Relaxed crystal structures

Ag7O8 (Pm-3), relaxed in r2SCAN:
{"group": "Pm-3", "cell": {"a": 5.854}, "sites": [["Ag", "1a", 0, 0, 0], ["Ag", "6f", 0.2571, 0, 0.5], ["O", "8i", 0.243, 0.243, 0.243]]}

Ag7O8(O2) (R-3m), relaxed in r2SCAN:
{"group": "R-3m", "cell": {"a": 6.982, "c": 17.074}, "sites": [["Ag", "3a", 0, 0, 0], ["Ag", "9d", 0.5, 0, 0.5], ["Ag", "9e", 0.5, 0, 0], ["O", "6c", 0, 0, 0.1401], ["O", "18h", 0.1875, 0.8125, 0.9532], ["O", "6c", 0, 0, 0.4637]]}

Ag7O6 (R-3m), relaxed in r2SCAN:
{"group": "R-3m", "cell": {"a": 6.862, "c": 17.101}, "sites": [["Ag", "3a", 0, 0, 0], ["Ag", "9d", 0.5, 0, 0.5], ["Ag", "9e", 0.5, 0, 0], ["O", "18h", 0.1838, 0.8162, 0.9526]]}

Ag5Hg2O6 (C2/m), relaxed in r2SCAN:
{"group": "C2/m", "cell": {"a": 11.781, "b": 6.943, "c": 7.046, "beta": 122.2}, "sites": [["Ag", "2a", 0, 0, 0], ["Ag", "2b", 0, 0.5, 0], ["Ag", "4e", 0.25, 0.25, 0], ["Ag", "2c", 0, 0, 0.5], ["Hg", "4f", 0.25, 0.25, 0.5], ["O", "4i", 0.8741, 0, 0.1567], ["O", "8j", 0.1442, 0.2648, 0.1675]]}
